Relaxed surfaces of Fe3Pd (P4/nmm)

Miller indices refer to the conventional cell with roughly a = 2.9 Å, c = 12.3 Å. A slab's termination, or an adsorbate's site, needn't be the most stable one. Unless it was free, the lattice is the bulk crystal's, which may come from another functional.

A (001) slab (12 Fe and 4 Pd atoms), relaxed in RPBE:
16
Lattice="2.9142 0 0 0 2.9142 0 0 0 37.0836" pbc="T T F"
Pd 0.729 0.729 7.131
Fe 2.186 2.186 8.729
Fe 0.729 0.729 10.173
Fe 2.186 2.186 11.598
Fe 0.729 0.729 13.046
Fe 2.186 2.186 14.472
Fe 0.729 0.729 15.904
Pd 2.186 2.186 17.523
Pd 0.729 0.729 19.561
Fe 2.186 2.186 21.179
Fe 0.729 0.729 22.611
Fe 2.186 2.186 24.038
Fe 0.729 0.729 25.486
Fe 2.186 2.186 26.911
Fe 0.729 0.729 28.354
Pd 2.186 2.186 29.952

A (001) slab with H added as an adsorbate (60 Fe, 1 H and 20 Pd atoms, net moment 0.4 μB), relaxed in RPBE with the first 40 atoms held:
81
Lattice="2.9142 5.8283 0 -5.8283 2.9142 0 0 0 37.0836" pbc="T T F"
Pd -5.1 3.643 5.881
Pd -2.186 3.643 5.881
Pd 0.729 3.643 5.881
Pd -2.186 6.557 5.881
Pd 0.729 6.557 5.881
Fe -3.643 2.186 7.479
Fe -0.729 2.186 7.479
Fe -3.643 5.1 7.479
Fe -0.729 5.1 7.479
Fe 2.186 5.1 7.479
Fe -5.1 3.643 8.923
Fe -2.186 3.643 8.923
Fe 0.729 3.643 8.923
Fe -2.186 6.557 8.923
Fe 0.729 6.557 8.923
Fe -3.643 2.186 10.348
Fe -0.729 2.186 10.348
Fe -3.643 5.1 10.348
Fe -0.729 5.1 10.348
Fe 2.186 5.1 10.348
Fe -5.1 3.643 11.796
Fe -2.186 3.643 11.796
Fe 0.729 3.643 11.796
Fe -2.186 6.557 11.796
Fe 0.729 6.557 11.796
Fe -3.643 2.186 13.222
Fe -0.729 2.186 13.222
Fe -3.643 5.1 13.222
Fe -0.729 5.1 13.222
Fe 2.186 5.1 13.222
Fe -5.1 3.643 14.654
Fe -2.186 3.643 14.654
Fe 0.729 3.643 14.654
Fe -2.186 6.557 14.654
Fe 0.729 6.557 14.654
Pd -3.643 2.186 16.273
Pd -0.729 2.186 16.273
Pd -3.643 5.1 16.273
Pd -0.729 5.1 16.273
Pd 2.186 5.1 16.273
Pd -5.1 3.643 18.312
Pd -2.186 3.643 18.312
Pd 0.729 3.643 18.312
Pd -2.186 6.557 18.312
Pd 0.729 6.557 18.312
Fe -3.643 2.185 19.927
Fe -0.728 2.185 19.927
Fe -3.643 5.1 19.927
Fe -0.729 5.1 19.927
Fe 2.186 5.1 19.928
Fe -5.1 3.643 21.361
Fe -2.186 3.643 21.36
Fe 0.729 3.642 21.361
Fe -2.185 6.557 21.36
Fe 0.728 6.557 21.36
Fe -3.642 2.185 22.785
Fe -0.728 2.184 22.785
Fe -3.643 5.101 22.785
Fe -0.729 5.1 22.785
Fe 2.186 5.1 22.785
Fe -5.1 3.64 24.232
Fe -2.186 3.643 24.228
Fe 0.729 3.646 24.232
Fe -2.185 6.559 24.234
Fe 0.728 6.554 24.234
Fe -0.732 2.187 25.648
Fe -3.639 5.099 25.648
Fe -3.647 2.189 25.657
Fe -0.725 5.096 25.657
Fe 2.186 5.1 25.66
Fe -2.186 3.643 27.091
Fe 0.728 3.626 27.1
Fe -5.099 3.66 27.1
Fe -2.186 6.543 27.093
Fe 0.729 6.571 27.093
Pd -3.627 2.181 28.677
Pd -0.745 5.105 28.677
Pd 2.186 5.1 28.668
Pd -0.692 2.193 28.761
Pd -3.68 5.093 28.761
H 0.729 2.186 29.805

A (001) slab with H added as an adsorbate (60 Fe, 1 H and 20 Pd atoms, net moment 0.4 μB), relaxed in RPBE with the first 40 atoms held:
81
Lattice="2.9142 5.8283 0 -5.8283 2.9142 0 0 0 37.0836" pbc="T T F"
Pd -5.1 3.643 5.881
Pd -2.186 3.643 5.881
Pd 0.729 3.643 5.881
Pd -2.186 6.557 5.881
Pd 0.729 6.557 5.881
Fe -3.643 2.186 7.479
Fe -0.729 2.186 7.479
Fe -3.643 5.1 7.479
Fe -0.729 5.1 7.479
Fe 2.186 5.1 7.479
Fe -5.1 3.643 8.923
Fe -2.186 3.643 8.923
Fe 0.729 3.643 8.923
Fe -2.186 6.557 8.923
Fe 0.729 6.557 8.923
Fe -3.643 2.186 10.348
Fe -0.729 2.186 10.348
Fe -3.643 5.1 10.348
Fe -0.729 5.1 10.348
Fe 2.186 5.1 10.348
Fe -5.1 3.643 11.796
Fe -2.186 3.643 11.796
Fe 0.729 3.643 11.796
Fe -2.186 6.557 11.796
Fe 0.729 6.557 11.796
Fe -3.643 2.186 13.222
Fe -0.729 2.186 13.222
Fe -3.643 5.1 13.222
Fe -0.729 5.1 13.222
Fe 2.186 5.1 13.222
Fe -5.1 3.643 14.654
Fe -2.186 3.643 14.654
Fe 0.729 3.643 14.654
Fe -2.186 6.557 14.654
Fe 0.729 6.557 14.654
Pd -3.643 2.186 16.273
Pd -0.729 2.186 16.273
Pd -3.643 5.1 16.273
Pd -0.729 5.1 16.273
Pd 2.186 5.1 16.273
Pd -5.1 3.643 18.311
Pd -2.186 3.643 18.31
Pd 0.729 3.643 18.31
Pd -2.186 6.557 18.31
Pd 0.729 6.557 18.31
Fe -3.642 2.186 19.925
Fe -0.729 2.186 19.925
Fe -3.643 5.1 19.925
Fe -0.729 5.1 19.926
Fe 2.186 5.099 19.925
Fe -5.1 3.643 21.359
Fe -2.186 3.643 21.358
Fe 0.728 3.642 21.358
Fe -2.186 6.557 21.358
Fe 0.729 6.557 21.358
Fe -3.642 2.187 22.783
Fe -0.729 2.185 22.783
Fe -3.644 5.101 22.783
Fe -0.729 5.1 22.781
Fe 2.187 5.099 22.783
Fe -5.1 3.643 24.231
Fe -2.184 3.645 24.231
Fe 0.727 3.644 24.231
Fe -2.184 6.555 24.231
Fe 0.727 6.555 24.231
Fe -3.642 2.185 25.652
Fe -0.73 2.186 25.652
Fe -3.642 5.101 25.652
Fe -0.729 5.1 25.658
Fe 2.185 5.099 25.652
Fe -5.1 3.643 27.077
Fe -2.186 3.642 27.104
Fe 0.729 3.642 27.104
Fe -2.186 6.558 27.104
Fe 0.729 6.557 27.104
Pd -3.652 2.198 28.719
Pd -0.72 2.173 28.719
Pd -3.655 5.091 28.719
Pd -0.729 5.1 28.692
Pd 2.198 5.109 28.719
H -5.1 3.643 29.057

A (001) slab with N added as an adsorbate (60 Fe, 1 N and 20 Pd atoms, net moment 2.2 μB), relaxed in RPBE with the first 40 atoms held:
81
Lattice="2.9142 5.8283 0 -5.8283 2.9142 0 0 0 37.0836" pbc="T T F"
Pd -5.1 3.643 5.881
Pd -2.186 3.643 5.881
Pd 0.729 3.643 5.881
Pd -2.186 6.557 5.881
Pd 0.729 6.557 5.881
Fe -3.643 2.186 7.479
Fe -0.729 2.186 7.479
Fe -3.643 5.1 7.479
Fe -0.729 5.1 7.479
Fe 2.186 5.1 7.479
Fe -5.1 3.643 8.923
Fe -2.186 3.643 8.923
Fe 0.729 3.643 8.923
Fe -2.186 6.557 8.923
Fe 0.729 6.557 8.923
Fe -3.643 2.186 10.348
Fe -0.729 2.186 10.348
Fe -3.643 5.1 10.348
Fe -0.729 5.1 10.348
Fe 2.186 5.1 10.348
Fe -5.1 3.643 11.796
Fe -2.186 3.643 11.796
Fe 0.729 3.643 11.796
Fe -2.186 6.557 11.796
Fe 0.729 6.557 11.796
Fe -3.643 2.186 13.222
Fe -0.729 2.186 13.222
Fe -3.643 5.1 13.222
Fe -0.729 5.1 13.222
Fe 2.186 5.1 13.222
Fe -5.1 3.643 14.654
Fe -2.186 3.643 14.654
Fe 0.729 3.643 14.654
Fe -2.186 6.557 14.654
Fe 0.729 6.557 14.654
Pd -3.643 2.186 16.273
Pd -0.729 2.186 16.273
Pd -3.643 5.1 16.273
Pd -0.729 5.1 16.273
Pd 2.186 5.1 16.273
Pd -5.1 3.643 18.31
Pd -2.186 3.643 18.309
Pd 0.728 3.642 18.309
Pd -2.186 6.557 18.309
Pd 0.729 6.557 18.309
Fe -3.642 2.186 19.924
Fe -0.729 2.186 19.924
Fe -3.643 5.1 19.924
Fe -0.729 5.1 19.924
Fe 2.186 5.099 19.924
Fe -5.1 3.643 21.358
Fe -2.185 3.642 21.359
Fe 0.729 3.643 21.359
Fe -2.186 6.556 21.359
Fe 0.728 6.557 21.359
Fe -3.643 2.184 22.782
Fe -0.728 2.187 22.782
Fe -3.642 5.1 22.782
Fe -0.729 5.1 22.782
Fe 2.184 5.1 22.782
Fe -5.1 3.643 24.223
Fe -2.187 3.641 24.228
Fe 0.731 3.641 24.228
Fe -2.188 6.558 24.228
Fe 0.73 6.559 24.228
Fe -0.729 5.1 25.643
Fe -3.647 2.191 25.66
Fe -0.724 2.18 25.66
Fe -3.648 5.095 25.66
Fe 2.191 5.105 25.66
Fe -5.1 3.643 27.114
Fe -2.171 3.637 27.075
Fe 0.735 3.657 27.075
Fe -2.192 6.542 27.075
Fe 0.714 6.563 27.075
Pd -0.729 5.1 28.699
Pd -3.612 2.157 28.783
Pd -0.759 2.214 28.783
Pd -3.614 5.131 28.783
Pd 2.157 5.069 28.783
N -5.1 3.643 28.924

A (001) slab (60 Fe and 20 Pd atoms), relaxed in RPBE with the first 40 atoms held:
80
Lattice="2.9142 5.8283 0 -5.8283 2.9142 0 0 0 37.0836" pbc="T T F"
Pd -5.1 3.643 5.881
Pd -2.186 3.643 5.881
Pd 0.729 3.643 5.881
Pd -2.186 6.557 5.881
Pd 0.729 6.557 5.881
Fe -3.643 2.186 7.479
Fe -0.729 2.186 7.479
Fe -3.643 5.1 7.479
Fe -0.729 5.1 7.479
Fe 2.186 5.1 7.479
Fe -5.1 3.643 8.923
Fe -2.186 3.643 8.923
Fe 0.729 3.643 8.923
Fe -2.186 6.557 8.923
Fe 0.729 6.557 8.923
Fe -3.643 2.186 10.348
Fe -0.729 2.186 10.348
Fe -3.643 5.1 10.348
Fe -0.729 5.1 10.348
Fe 2.186 5.1 10.348
Fe -5.1 3.643 11.796
Fe -2.186 3.643 11.796
Fe 0.729 3.643 11.796
Fe -2.186 6.557 11.796
Fe 0.729 6.557 11.796
Fe -3.643 2.186 13.222
Fe -0.729 2.186 13.222
Fe -3.643 5.1 13.222
Fe -0.729 5.1 13.222
Fe 2.186 5.1 13.222
Fe -5.1 3.643 14.654
Fe -2.186 3.643 14.654
Fe 0.729 3.643 14.654
Fe -2.186 6.557 14.654
Fe 0.729 6.557 14.654
Pd -3.643 2.186 16.273
Pd -0.729 2.186 16.273
Pd -3.643 5.1 16.273
Pd -0.729 5.1 16.273
Pd 2.186 5.1 16.273
Pd -5.1 3.643 18.315
Pd -2.186 3.643 18.314
Pd 0.729 3.643 18.314
Pd -2.186 6.557 18.314
Pd 0.729 6.557 18.314
Fe -3.643 2.186 19.933
Fe -0.729 2.186 19.933
Fe -3.643 5.1 19.933
Fe -0.729 5.1 19.933
Fe 2.186 5.1 19.933
Fe -5.1 3.643 21.369
Fe -2.186 3.643 21.369
Fe 0.729 3.643 21.369
Fe -2.186 6.557 21.369
Fe 0.729 6.557 21.369
Fe -3.643 2.186 22.794
Fe -0.729 2.186 22.794
Fe -3.643 5.1 22.794
Fe -0.729 5.1 22.794
Fe 2.186 5.1 22.794
Fe -5.1 3.643 24.241
Fe -2.185 3.643 24.242
Fe 0.728 3.643 24.242
Fe -2.185 6.557 24.242
Fe 0.728 6.557 24.242
Fe -3.643 2.185 25.663
Fe -0.728 2.186 25.663
Fe -3.643 5.1 25.663
Fe -0.729 5.1 25.664
Fe 2.185 5.1 25.663
Fe -5.1 3.643 27.114
Fe -2.187 3.642 27.113
Fe 0.729 3.641 27.113
Fe -2.186 6.558 27.113
Fe 0.73 6.557 27.113
Pd -3.643 2.186 28.715
Pd -0.729 2.185 28.715
Pd -3.643 5.1 28.715
Pd -0.729 5.1 28.711
Pd 2.186 5.1 28.715
